Relaxed point defects in Ca3PdSb2 (Pnma)

Each is one defect in a periodic cell, named by the atoms that it adds and removes. Nearby atoms may have rearranged, and its site needn't be the most stable one. Unless it was free, the lattice is the bulk crystal's, which may come from another functional.

Ca in place of one Pd atom (Ca37Pd11Sb24, charge +2), loosely relaxed in r2SCAN+rVV10:
72
Lattice="0 0 11.7836 12.2487 0 0 0 13.68 0" pbc="T T T"
Sb 2.355 3.414 0
Sb 2.382 7.982 0.042
Sb 2.349 12.556 0.003
Ca 4.667 1.14 0.621
Ca 4.686 5.698 0.615
Ca 4.683 10.257 0.615
Ca 0.568 1.145 1.37
Ca 0.612 5.713 1.421
Ca 0.611 10.25 1.421
Pd 7.681 1.142 1.545
Pd 7.645 10.257 1.548
Pd 7.653 5.705 1.55
Sb 6.244 7.981 2.25
Sb 6.26 3.423 2.253
Ca 9.461 3.453 2.321
Ca 9.451 7.982 2.349
Sb 6.261 12.542 2.25
Ca 9.46 12.504 2.315
Ca 3.401 3.533 3.487
Ca 3.348 7.98 3.486
Ca 3.4 12.427 3.485
Sb 0.083 3.474 3.642
Sb 0.105 7.981 3.629
Sb 0.081 12.487 3.641
Pd 1.552 5.747 4.328
Pd 1.552 10.212 4.329
Ca 6.784 1.142 4.406
Ca 6.79 5.725 4.425
Ca 6.79 10.242 4.427
Ca 1.144 1.14 5.036
Ca 10.371 1.137 5.255
Ca 10.75 5.751 5.292
Ca 10.747 10.208 5.292
Sb 3.908 1.141 5.748
Sb 3.824 5.743 5.844
Sb 3.825 10.221 5.844
Sb 8.453 3.455 5.949
Sb 8.481 7.978 5.933
Sb 8.45 12.504 5.957
Ca 1.484 7.981 6.512
Ca 1.545 3.79 6.66
Ca 1.542 12.172 6.66
Ca 5.512 3.424 7.356
Pd 10.777 3.426 7.388
Ca 5.516 7.977 7.367
Ca 5.508 12.532 7.361
Pd 10.775 12.534 7.391
Pd 10.703 7.98 7.485
Sb 12.222 1.14 7.959
Sb 12.117 5.757 8.208
Sb 12.115 10.204 8.209
Ca 8.942 1.142 8.325
Ca 8.905 5.693 8.281
Ca 8.904 10.265 8.283
Ca 2.795 1.141 9.418
Sb 6.002 1.137 9.533
Sb 6.004 5.693 9.526
Ca 2.787 5.754 9.507
Ca 2.785 10.208 9.509
Sb 6.001 10.261 9.525
Pd 4.575 3.421 10.211
Pd 4.571 12.536 10.219
Ca 11.619 3.417 10.288
Pd 4.617 7.976 10.255
Ca 11.615 12.538 10.288
Ca 11.596 7.977 10.4
Ca 7.573 3.432 11.157
Ca 7.595 7.98 11.163
Ca 7.572 12.531 11.154
Sb 9.89 1.137 11.735
Sb 9.88 5.687 11.779
Sb 9.876 10.265 11.78

Ca in place of one Pd atom (Ca37Pd11Sb24, charge +1, atomic moments summing to 0.2 μB), relaxed in r2SCAN+rVV10:
72
Lattice="0 0 11.7836 12.2487 0 0 0 13.68 0" pbc="T T T"
Sb 2.384 7.982 0.048
Ca 4.668 5.682 0.626
Ca 4.669 10.273 0.628
Ca 4.582 1.137 0.667
Ca 0.67 1.142 1.384
Ca 0.621 5.703 1.418
Ca 0.619 10.258 1.418
Pd 7.674 1.143 1.547
Pd 7.656 5.702 1.554
Pd 7.648 10.258 1.553
Sb 6.246 7.98 2.248
Sb 6.256 3.421 2.258
Ca 9.462 3.439 2.312
Ca 9.457 7.982 2.341
Sb 6.262 12.544 2.261
Ca 9.465 12.52 2.303
Ca 3.369 3.401 3.46
Ca 3.352 7.979 3.484
Ca 3.371 12.559 3.46
Sb 0.041 3.505 3.649
Sb 0.11 7.981 3.629
Sb 0.041 12.455 3.647
Pd 1.568 5.734 4.315
Pd 1.569 10.222 4.314
Ca 6.752 1.143 4.427
Ca 6.771 5.71 4.428
Ca 6.771 10.255 4.428
Ca 1.201 1.139 4.921
Ca 10.385 1.137 5.252
Ca 10.746 5.755 5.297
Ca 10.744 10.205 5.297
Sb 3.826 5.727 5.835
Sb 3.829 10.24 5.83
Sb 3.901 1.143 5.941
Sb 8.468 7.98 5.932
Sb 8.446 3.454 5.966
Sb 8.444 12.505 5.968
Ca 1.489 7.983 6.498
Ca 1.544 3.772 6.659
Ca 1.54 12.188 6.657
Ca 5.529 3.427 7.392
Pd 10.771 3.432 7.399
Ca 5.506 7.979 7.361
Ca 5.524 12.529 7.395
Pd 10.77 12.528 7.397
Pd 10.695 7.981 7.482
Sb 12.224 1.139 7.915
Sb 12.118 5.762 8.199
Sb 12.117 10.199 8.202
Ca 8.947 1.141 8.341
Ca 8.908 5.696 8.291
Ca 8.907 10.264 8.293
Ca 2.818 1.141 9.365
Sb 6.013 5.705 9.537
Ca 2.79 5.763 9.488
Ca 2.789 10.199 9.492
Sb 6.011 10.25 9.538
Sb 6.024 1.136 9.596
Pd 4.59 3.427 10.212
Pd 4.585 12.528 10.219
Ca 11.623 3.397 10.28
Pd 4.617 7.977 10.265
Ca 11.62 12.56 10.281
Ca 11.602 7.976 10.393
Ca 7.576 3.423 11.168
Ca 7.599 7.98 11.168
Ca 7.575 12.541 11.166
Sb 9.908 1.139 11.748
Sb 2.327 3.44 11.696
Sb 2.322 12.523 11.699
Sb 9.884 5.687 11.774
Sb 9.88 10.266 11.773

Ca in place of one Sb atom (Ca37Pd12Sb23, charge +1, atomic moments summing to 0.5 μB), loosely relaxed in r2SCAN+rVV10:
72
Lattice="0 0 11.7836 12.2487 0 0 0 13.68 0" pbc="T T T"
Sb 2.395 3.449 0.073
Sb 2.397 12.509 0.077
Ca 4.722 1.135 0.605
Ca 4.666 5.691 0.618
Ca 4.665 10.263 0.618
Ca 0.602 5.704 1.424
Ca 0.598 10.252 1.427
Ca 0.657 1.139 1.527
Pd 7.667 1.139 1.519
Pd 7.635 5.692 1.534
Pd 7.631 10.262 1.536
Sb 6.234 7.979 2.249
Sb 6.252 3.402 2.277
Ca 9.468 3.435 2.302
Ca 9.444 7.976 2.346
Ca 9.467 12.517 2.303
Sb 6.252 12.555 2.279
Ca 3.258 3.405 3.387
Ca 3.26 12.549 3.388
Ca 3.326 7.979 3.454
Sb 0.062 3.441 3.621
Sb 0.089 7.975 3.618
Sb 0.062 12.512 3.617
Pd 1.523 5.738 4.287
Pd 1.521 10.215 4.286
Pd 1.587 1.136 4.439
Ca 6.893 1.137 4.442
Ca 6.786 5.702 4.392
Ca 6.786 10.255 4.392
Ca 10.819 1.137 5.26
Ca 10.759 5.743 5.275
Ca 10.756 10.208 5.268
Sb 3.786 5.647 5.788
Sb 3.782 10.312 5.79
Sb 8.566 3.44 5.923
Sb 8.45 7.974 5.929
Sb 8.564 12.511 5.917
Ca 3.601 1.135 6.422
Ca 1.338 3.659 6.475
Ca 1.478 7.981 6.494
Ca 1.335 12.299 6.474
Ca 5.466 7.976 7.334
Ca 5.701 3.658 7.363
Ca 5.701 12.295 7.363
Pd 10.781 3.407 7.486
Pd 10.699 7.977 7.459
Pd 10.78 12.551 7.481
Sb 0.075 1.138 8.033
Ca 8.946 1.134 8.226
Sb 12.134 5.759 8.192
Sb 12.13 10.198 8.188
Ca 8.948 5.718 8.311
Ca 8.946 10.235 8.305
Sb 5.821 1.137 9.247
Ca 2.802 5.645 9.405
Ca 2.797 10.311 9.407
Sb 6.023 5.741 9.569
Sb 6.021 10.214 9.566
Ca 2.624 1.14 9.766
Pd 4.589 3.404 10.182
Pd 4.563 7.977 10.213
Pd 4.587 12.554 10.179
Ca 11.639 3.422 10.328
Ca 11.639 12.524 10.329
Ca 11.614 7.977 10.379
Ca 7.536 3.409 11.14
Ca 7.531 12.546 11.142
Ca 7.607 7.98 11.188
Sb 9.858 1.131 11.693
Sb 9.869 5.683 11.766
Sb 2.361 7.981 11.777
Sb 9.869 10.263 11.772

Ca in place of one Sb atom (Ca37Pd12Sb23, charge +3), relaxed in r2SCAN+rVV10:
72
Lattice="0 0 11.7836 12.2487 0 0 0 13.68 0" pbc="T T T"
Sb 9.88 5.683 0.026
Sb 9.876 10.261 0.016
Sb 2.395 3.462 0.055
Sb 2.395 12.497 0.058
Ca 4.73 1.137 0.587
Ca 4.669 5.716 0.628
Ca 4.666 10.236 0.631
Ca 0.612 5.723 1.425
Ca 0.606 10.233 1.425
Ca 0.622 1.141 1.477
Pd 7.662 1.14 1.486
Pd 7.639 5.691 1.558
Pd 7.634 10.265 1.554
Sb 6.25 3.399 2.264
Ca 9.478 3.425 2.303
Sb 6.233 7.979 2.272
Ca 9.478 12.524 2.296
Sb 6.252 12.559 2.265
Ca 9.45 7.981 2.37
Ca 3.265 3.461 3.335
Ca 3.264 12.491 3.332
Ca 3.324 7.976 3.466
Sb 0.105 3.413 3.625
Sb 0.1 7.976 3.629
Sb 0.103 12.541 3.617
Pd 1.524 5.733 4.298
Pd 1.522 10.219 4.293
Pd 1.577 1.137 4.415
Ca 6.989 1.137 4.365
Ca 6.796 5.705 4.398
Ca 6.796 10.256 4.398
Ca 10.815 1.138 5.259
Ca 10.754 5.749 5.277
Ca 10.753 10.208 5.277
Sb 3.762 5.616 5.834
Sb 3.763 10.341 5.829
Sb 8.561 3.427 5.914
Sb 8.457 7.977 5.938
Sb 8.557 12.526 5.918
Ca 3.605 1.132 6.311
Ca 1.301 3.669 6.472
Ca 1.46 7.981 6.508
Ca 1.294 12.284 6.467
Ca 5.752 3.753 7.378
Ca 5.479 7.977 7.351
Ca 5.752 12.194 7.384
Pd 10.767 3.405 7.49
Pd 10.71 7.975 7.468
Pd 10.764 12.558 7.489
Sb 0.084 1.138 8.028
Ca 8.92 1.139 8.232
Sb 12.12 5.746 8.202
Sb 12.116 10.209 8.199
Ca 8.949 5.732 8.316
Ca 8.947 10.22 8.319
Sb 5.697 1.136 9.101
Ca 2.801 5.688 9.417
Ca 2.797 10.267 9.419
Sb 6.036 5.753 9.597
Sb 6.035 10.197 9.601
Ca 2.57 1.14 9.824
Pd 4.595 3.412 10.173
Pd 4.572 7.975 10.232
Pd 4.592 12.545 10.175
Ca 11.616 3.433 10.339
Ca 11.614 12.516 10.337
Ca 11.615 7.973 10.393
Ca 7.552 3.431 11.138
Ca 7.547 12.528 11.137
Ca 7.625 7.977 11.22
Sb 9.835 1.132 11.664
Sb 2.362 7.981 11.778

Ca in place of one Sb atom (Ca37Pd12Sb23, charge -1, atomic moments summing to 0.5 μB), loosely relaxed in r2SCAN+rVV10:
72
Lattice="0 0 11.7836 12.2487 0 0 0 13.68 0" pbc="T T T"
Sb 2.349 7.983 0.002
Sb 2.388 3.441 0.088
Sb 2.383 12.522 0.08
Ca 4.718 1.135 0.611
Ca 4.661 5.681 0.629
Ca 4.658 10.282 0.625
Ca 0.587 5.695 1.443
Ca 0.589 10.264 1.441
Pd 7.664 1.143 1.538
Pd 7.635 5.693 1.535
Pd 7.634 10.263 1.533
Ca 0.655 1.143 1.569
Sb 6.235 7.982 2.243
Sb 6.244 3.411 2.292
Ca 9.455 12.522 2.348
Sb 6.247 12.552 2.291
Ca 9.457 3.443 2.352
Ca 9.445 7.971 2.352
Ca 3.271 3.377 3.439
Ca 3.268 12.579 3.432
Ca 3.326 7.984 3.459
Sb 0.05 3.471 3.645
Sb 0.083 7.975 3.629
Sb 0.049 12.491 3.634
Pd 1.532 5.747 4.293
Pd 1.521 10.211 4.291
Ca 6.884 1.139 4.449
Ca 6.788 5.702 4.402
Ca 6.786 10.261 4.397
Pd 1.567 1.137 4.463
Ca 10.818 1.139 5.263
Ca 10.752 5.74 5.286
Ca 10.754 10.214 5.276
Sb 3.797 5.681 5.778
Sb 3.795 10.278 5.769
Sb 8.545 3.446 5.931
Sb 8.44 7.977 5.945
Sb 8.553 12.511 5.919
Ca 3.6 1.132 6.471
Ca 1.378 3.624 6.505
Ca 1.483 7.981 6.495
Ca 1.371 12.336 6.502
Ca 5.455 7.979 7.334
Ca 5.645 3.636 7.375
Ca 5.649 12.318 7.372
Pd 10.769 3.419 7.485
Pd 10.687 7.983 7.472
Pd 10.765 12.545 7.483
Sb 0.032 1.14 8.037
Ca 8.94 1.138 8.237
Sb 12.135 5.762 8.189
Sb 12.133 10.203 8.186
Ca 8.941 5.703 8.32
Ca 8.939 10.256 8.314
Sb 5.894 1.141 9.322
Ca 2.801 5.624 9.397
Ca 2.798 10.34 9.393
Sb 6.016 5.739 9.576
Sb 6.015 10.223 9.573
Ca 2.636 1.147 9.718
Pd 4.583 3.405 10.199
Pd 4.547 7.982 10.213
Pd 4.576 12.562 10.189
Ca 11.633 3.409 10.326
Ca 11.629 12.547 10.328
Ca 11.609 7.979 10.375
Ca 7.53 3.389 11.155
Ca 7.603 7.979 11.18
Ca 7.531 12.575 11.153
Sb 9.884 1.137 11.747
Sb 9.861 5.679 11.746
Sb 9.869 10.268 11.767

Ca in place of one Sb atom (Ca37Pd12Sb23, charge +2, atomic moments summing to 0.3 μB), loosely relaxed in r2SCAN+rVV10:
72
Lattice="0 0 11.7836 12.2487 0 0 0 13.68 0" pbc="T T T"
Sb 2.381 3.465 0.053
Sb 2.384 12.492 0.055
Ca 4.718 1.136 0.612
Ca 4.66 5.704 0.628
Ca 4.659 10.246 0.629
Ca 0.602 5.714 1.426
Ca 0.598 10.241 1.427
Ca 0.651 1.139 1.512
Pd 7.66 1.14 1.506
Pd 7.633 5.693 1.544
Pd 7.629 10.262 1.543
Sb 6.245 3.404 2.267
Ca 9.464 3.437 2.306
Sb 6.23 7.978 2.268
Ca 9.462 12.516 2.304
Sb 6.245 12.556 2.27
Ca 9.444 7.978 2.363
Ca 3.251 3.415 3.368
Ca 3.249 12.536 3.365
Ca 3.322 7.976 3.469
Sb 0.063 3.439 3.6
Sb 0.1 7.975 3.624
Sb 0.061 12.514 3.596
Pd 1.53 5.735 4.296
Pd 1.527 10.217 4.295
Pd 1.592 1.137 4.42
Ca 6.923 1.139 4.428
Ca 6.8 5.694 4.398
Ca 6.802 10.264 4.398
Ca 10.827 1.138 5.253
Ca 10.758 5.746 5.269
Ca 10.755 10.208 5.265
Sb 3.768 5.611 5.839
Sb 3.768 10.345 5.835
Sb 8.584 3.436 5.92
Sb 8.452 7.975 5.933
Sb 8.586 12.52 5.914
Ca 3.663 1.135 6.322
Ca 1.296 3.644 6.439
Ca 1.296 12.314 6.435
Ca 1.462 7.98 6.5
Ca 5.761 3.674 7.361
Ca 5.482 7.977 7.351
Ca 5.763 12.273 7.363
Pd 10.782 3.404 7.49
Pd 10.709 7.977 7.459
Pd 10.782 12.558 7.486
Sb 0.091 1.139 8.039
Ca 8.932 1.137 8.225
Sb 12.133 5.748 8.193
Sb 12.132 10.209 8.19
Ca 8.953 5.725 8.309
Ca 8.954 10.229 8.308
Sb 5.74 1.136 9.2
Ca 2.801 5.686 9.411
Ca 2.798 10.269 9.413
Sb 6.029 5.739 9.582
Sb 6.03 10.212 9.583
Ca 2.585 1.139 9.828
Pd 4.583 3.417 10.183
Pd 4.575 7.975 10.23
Pd 4.581 12.539 10.183
Ca 11.625 3.431 10.338
Ca 11.626 12.517 10.337
Ca 11.617 7.976 10.376
Ca 7.543 3.416 11.142
Ca 7.538 12.54 11.144
Ca 7.613 7.977 11.205
Sb 9.841 1.13 11.675
Sb 9.87 5.691 11.78
Sb 2.36 7.98 11.78
Sb 9.868 10.258 11.779

Pd in place of one Ca atom (Ca35Pd13Sb24, charge +2), relaxed in r2SCAN+rVV10:
72
Lattice="0 0 11.7836 12.2487 0 0 0 13.68 0" pbc="T T T"
Sb 9.863 5.688 0.053
Sb 9.855 10.275 0.054
Ca 4.55 1.127 0.526
Ca 4.661 5.67 0.63
Ca 4.657 10.281 0.628
Ca 0.626 1.148 1.427
Ca 0.627 5.684 1.439
Ca 0.629 10.288 1.431
Pd 7.607 1.12 1.559
Pd 7.619 5.674 1.584
Pd 7.611 10.268 1.58
Sb 6.212 3.39 2.3
Sb 6.223 7.976 2.275
Sb 6.202 12.559 2.307
Ca 9.451 3.412 2.402
Ca 9.444 7.981 2.404
Ca 9.455 12.557 2.391
Ca 3.335 3.424 3.543
Ca 3.327 7.975 3.51
Sb 0.135 3.406 3.648
Sb 0.108 7.985 3.608
Ca 3.345 12.528 3.576
Sb 0.151 12.56 3.638
Pd 1.515 5.705 4.323
Pd 1.518 10.265 4.319
Pd 1.563 1.145 4.361
Ca 6.815 1.136 4.487
Ca 6.779 5.694 4.458
Ca 6.779 10.252 4.463
Ca 10.863 1.138 5.342
Ca 10.816 5.696 5.29
Ca 10.816 10.258 5.282
Sb 3.806 1.138 5.879
Sb 3.754 5.709 5.866
Sb 8.489 7.975 5.938
Sb 3.755 10.229 5.871
Sb 8.542 3.415 5.964
Sb 8.549 12.544 5.956
Ca 1.449 7.975 6.493
Ca 1.555 3.401 6.61
Ca 1.568 12.55 6.615
Ca 5.47 3.456 7.306
Ca 5.484 7.97 7.326
Ca 5.466 12.498 7.297
Pd 10.812 3.368 7.489
Pd 10.715 7.973 7.465
Pd 10.817 12.594 7.485
Sb 0.078 1.133 8.238
Sb 12.136 5.711 8.177
Sb 12.131 10.238 8.167
Ca 8.932 1.136 8.275
Ca 8.923 5.685 8.29
Ca 8.922 10.278 8.279
Pd 3.164 1.065 8.545
Sb 5.833 1.139 9.418
Ca 2.778 5.714 9.375
Ca 2.778 10.233 9.359
Sb 6 5.69 9.532
Sb 6.004 10.26 9.526
Pd 4.55 12.527 10.131
Pd 4.548 3.426 10.153
Pd 4.612 7.98 10.236
Ca 11.617 3.409 10.36
Ca 11.587 7.978 10.367
Ca 11.599 12.536 10.354
Ca 7.527 3.423 11.205
Ca 7.588 7.975 11.2
Ca 7.514 12.532 11.21
Sb 2.343 12.578 11.606
Sb 2.358 3.401 11.681
Sb 9.798 1.146 11.763
Sb 2.38 7.979 11.752

Pd in place of one Ca atom (Ca35Pd13Sb24, charge -2), relaxed in r2SCAN+rVV10:
72
Lattice="0 0 11.7836 12.2487 0 0 0 13.68 0" pbc="T T T"
Sb 9.913 5.694 0.001
Sb 9.857 1.138 0.053
Ca 4.53 1.139 0.446
Ca 4.694 5.674 0.568
Ca 4.695 10.276 0.571
Ca 0.629 1.142 1.406
Ca 0.656 5.679 1.436
Ca 0.647 10.281 1.436
Pd 7.585 1.138 1.538
Pd 7.672 5.703 1.545
Pd 7.667 10.257 1.547
Sb 6.232 3.438 2.237
Sb 6.24 7.979 2.249
Sb 6.23 12.525 2.237
Ca 9.451 3.402 2.363
Ca 9.466 7.979 2.369
Ca 9.45 12.549 2.362
Ca 3.329 3.426 3.457
Ca 3.34 7.977 3.506
Ca 3.326 12.533 3.453
Sb 0.118 7.976 3.622
Sb 0.101 3.423 3.654
Sb 0.1 12.534 3.654
Pd 1.504 1.136 4.293
Pd 1.537 5.694 4.332
Pd 1.533 10.261 4.325
Ca 6.802 1.141 4.388
Ca 6.779 5.685 4.426
Ca 6.777 10.279 4.425
Ca 10.815 1.137 5.321
Ca 10.808 5.681 5.281
Ca 10.806 10.272 5.282
Sb 3.852 1.14 5.64
Sb 8.5 3.421 5.907
Sb 3.778 5.693 5.873
Sb 8.51 7.977 5.887
Sb 3.776 10.27 5.866
Sb 8.499 12.533 5.908
Ca 1.495 7.982 6.501
Ca 1.571 3.316 6.579
Ca 1.57 12.644 6.577
Ca 5.46 3.348 7.336
Ca 5.503 7.978 7.316
Ca 5.457 12.602 7.337
Pd 10.761 3.399 7.477
Pd 10.753 7.98 7.451
Pd 10.757 12.565 7.476
Sb 12.182 5.69 8.143
Sb 12.18 10.27 8.142
Sb 12.186 1.141 8.174
Ca 8.927 1.142 8.26
Ca 8.952 5.689 8.254
Ca 8.95 10.271 8.256
Ca 2.818 5.685 9.405
Ca 2.812 10.281 9.412
Sb 6.026 1.136 9.495
Sb 6.05 5.706 9.474
Sb 6.043 10.25 9.476
Pd 4.626 3.46 10.185
Pd 4.62 7.979 10.2
Pd 4.621 12.501 10.195
Pd 1.597 1.126 10.321
Ca 11.649 7.978 10.329
Ca 11.685 3.361 10.358
Ca 11.686 12.59 10.361
Ca 7.568 3.405 11.149
Ca 7.566 12.555 11.149
Ca 7.61 7.981 11.152
Sb 2.384 3.436 11.741
Sb 2.393 7.983 11.773
Sb 9.904 10.259 11.781
Sb 2.386 12.524 11.763

Pd in place of one Ca atom (Ca35Pd13Sb24, charge +1, atomic moments summing to 0.6 μB), relaxed in r2SCAN+rVV10:
72
Lattice="0 0 11.7836 12.2487 0 0 0 13.68 0" pbc="T T T"
Sb 9.866 5.686 0.041
Sb 9.861 10.272 0.034
Ca 4.538 1.13 0.507
Ca 4.656 5.676 0.632
Ca 4.651 10.277 0.63
Ca 0.621 1.145 1.434
Ca 0.623 5.689 1.448
Ca 0.625 10.274 1.441
Pd 7.612 1.123 1.551
Pd 7.621 5.678 1.581
Pd 7.619 10.271 1.574
Sb 6.213 3.39 2.294
Sb 6.224 7.98 2.277
Sb 6.205 12.562 2.306
Ca 9.449 3.408 2.382
Ca 9.445 7.98 2.388
Ca 9.455 12.555 2.373
Ca 3.326 3.427 3.535
Ca 3.324 7.977 3.519
Sb 0.1 7.98 3.622
Ca 3.33 12.521 3.55
Sb 0.135 12.555 3.646
Sb 0.122 3.403 3.652
Pd 1.513 5.701 4.326
Pd 1.512 10.259 4.322
Pd 1.558 1.142 4.356
Ca 6.824 1.137 4.479
Ca 6.78 5.69 4.454
Ca 6.782 10.257 4.458
Ca 10.858 1.138 5.345
Ca 10.811 5.693 5.293
Ca 10.812 10.261 5.29
Sb 3.813 1.132 5.865
Sb 3.761 5.709 5.863
Sb 8.487 7.971 5.929
Sb 3.763 10.237 5.864
Sb 8.537 3.411 5.965
Sb 8.542 12.543 5.957
Ca 1.464 7.976 6.502
Ca 1.563 3.405 6.599
Ca 1.576 12.55 6.605
Ca 5.461 3.452 7.312
Ca 5.477 7.969 7.332
Ca 5.459 12.497 7.308
Pd 10.819 3.368 7.489
Pd 10.718 7.977 7.466
Pd 10.823 12.597 7.486
Sb 0.095 1.136 8.232
Sb 12.142 5.711 8.175
Sb 12.141 10.244 8.169
Ca 8.939 1.133 8.271
Ca 8.927 5.68 8.277
Ca 8.927 10.276 8.272
Pd 3.161 1.101 8.528
Sb 5.834 1.139 9.412
Ca 2.778 5.709 9.404
Ca 2.779 10.24 9.396
Sb 6.003 5.69 9.531
Sb 6.003 10.258 9.527
Pd 4.538 12.528 10.142
Pd 4.537 3.428 10.155
Pd 4.608 7.975 10.238
Ca 11.632 3.408 10.358
Ca 11.596 7.977 10.363
Ca 11.621 12.542 10.353
Ca 7.523 3.42 11.194
Ca 7.585 7.974 11.196
Ca 7.508 12.535 11.199
Sb 9.805 1.143 11.746
Sb 2.356 3.419 11.729
Sb 2.344 12.555 11.682
Sb 2.374 7.979 11.769

Pd in place of one Ca atom (Ca35Pd13Sb24, charge -1, atomic moments summing to 0.6 μB), relaxed in r2SCAN+rVV10:
72
Lattice="0 0 11.7836 12.2487 0 0 0 13.68 0" pbc="T T T"
Sb 9.856 1.136 0.049
Sb 9.908 5.694 0.001
Sb 9.899 10.259 0
Ca 4.568 1.14 0.482
Ca 4.702 5.679 0.577
Ca 4.701 10.274 0.581
Ca 0.611 1.142 1.415
Ca 0.645 5.681 1.437
Ca 0.64 10.278 1.439
Pd 7.593 1.137 1.542
Pd 7.67 5.701 1.549
Pd 7.664 10.257 1.554
Sb 6.233 3.436 2.239
Sb 6.231 12.525 2.242
Sb 6.24 7.979 2.255
Ca 9.453 3.405 2.369
Ca 9.466 7.98 2.372
Ca 9.452 12.548 2.369
Ca 3.333 3.429 3.473
Ca 3.341 7.977 3.516
Ca 3.332 12.527 3.473
Sb 0.107 3.424 3.646
Sb 0.118 7.977 3.615
Sb 0.106 12.533 3.649
Pd 1.505 1.138 4.289
Pd 1.537 5.696 4.327
Pd 1.534 10.259 4.325
Ca 6.81 1.14 4.391
Ca 6.784 5.685 4.432
Ca 6.783 10.278 4.435
Ca 10.817 1.137 5.311
Ca 10.808 5.68 5.276
Ca 10.805 10.272 5.278
Sb 3.851 1.14 5.64
Sb 8.506 3.42 5.917
Sb 3.771 5.692 5.881
Sb 8.51 7.978 5.905
Sb 3.769 10.267 5.878
Sb 8.502 12.541 5.921
Ca 1.48 7.98 6.493
Ca 1.566 3.315 6.57
Ca 1.565 12.646 6.57
Ca 5.46 3.349 7.316
Ca 5.504 7.976 7.309
Ca 5.459 12.602 7.317
Pd 10.761 3.396 7.477
Pd 10.756 7.98 7.455
Pd 10.756 12.568 7.478
Sb 12.174 5.684 8.143
Sb 12.175 10.276 8.141
Sb 12.196 1.142 8.182
Ca 8.925 1.145 8.273
Ca 8.952 5.688 8.258
Ca 8.952 10.276 8.261
Ca 2.821 5.694 9.356
Ca 2.819 10.268 9.359
Sb 5.997 1.139 9.488
Sb 6.041 5.696 9.482
Sb 6.036 10.261 9.484
Pd 4.613 3.454 10.187
Pd 4.632 7.98 10.197
Pd 4.614 12.509 10.193
Pd 1.619 1.123 10.323
Ca 11.644 7.978 10.328
Ca 11.667 3.367 10.359
Ca 11.667 12.585 10.361
Ca 7.574 3.399 11.16
Ca 7.615 7.979 11.168
Ca 7.571 12.559 11.16
Sb 2.386 3.422 11.711
Sb 2.402 7.979 11.747
Sb 2.392 12.534 11.727

Pd in place of one Sb atom (Ca36Pd13Sb23, charge -1), relaxed in r2SCAN+rVV10:
72
Lattice="0 0 11.7836 12.2487 0 0 0 13.68 0" pbc="T T T"
Sb 9.903 1.134 0.018
Ca 4.664 5.688 0.604
Ca 4.661 10.263 0.601
Ca 4.632 1.137 0.666
Ca 0.627 5.69 1.438
Ca 0.626 10.263 1.437
Ca 0.677 1.141 1.479
Pd 7.64 1.138 1.568
Pd 7.653 5.703 1.562
Pd 7.646 10.249 1.565
Sb 6.236 3.426 2.291
Sb 6.231 7.976 2.267
Sb 6.233 12.532 2.282
Ca 9.449 3.422 2.385
Ca 9.451 7.976 2.365
Ca 9.445 12.539 2.385
Ca 3.318 3.343 3.5
Ca 3.325 7.976 3.495
Ca 3.313 12.611 3.487
Sb 0.071 3.461 3.633
Sb 0.099 7.972 3.625
Sb 0.066 12.496 3.625
Pd 1.5 1.133 4.281
Pd 1.538 5.719 4.318
Pd 1.53 10.231 4.31
Ca 6.619 1.137 4.492
Ca 6.775 5.683 4.466
Ca 6.774 10.272 4.457
Ca 10.781 1.138 5.27
Ca 10.772 5.695 5.279
Ca 10.774 10.259 5.272
Pd 3.737 1.132 5.831
Sb 3.767 10.309 5.845
Sb 3.768 5.648 5.86
Sb 8.483 7.973 5.924
Sb 8.477 12.562 5.937
Sb 8.476 3.388 5.95
Ca 1.522 3.344 6.459
Ca 1.471 7.98 6.49
Ca 1.52 12.609 6.455
Ca 5.431 3.26 7.348
Ca 5.484 7.978 7.334
Pd 10.753 12.558 7.449
Ca 5.427 12.685 7.35
Pd 10.759 3.401 7.453
Pd 10.736 7.98 7.454
Sb 12.209 1.138 8.131
Sb 12.168 5.689 8.13
Sb 12.165 10.268 8.13
Ca 8.942 1.137 8.29
Ca 8.922 5.68 8.262
Ca 8.921 10.277 8.254
Ca 2.849 1.139 9.424
Ca 2.802 5.683 9.397
Ca 2.798 10.277 9.401
Sb 6.012 5.682 9.496
Sb 6.015 10.272 9.495
Sb 6.074 1.136 9.628
Pd 4.617 3.413 10.24
Pd 4.602 7.982 10.197
Pd 4.617 12.544 10.243
Ca 11.633 3.413 10.335
Ca 11.622 7.976 10.318
Ca 11.632 12.535 10.338
Ca 7.593 3.421 11.199
Ca 7.578 7.98 11.156
Ca 7.593 12.535 11.196
Sb 2.363 3.433 11.754
Sb 9.876 5.7 11.76
Sb 2.368 7.979 11.76
Sb 9.876 10.251 11.774
Sb 2.358 12.528 11.753
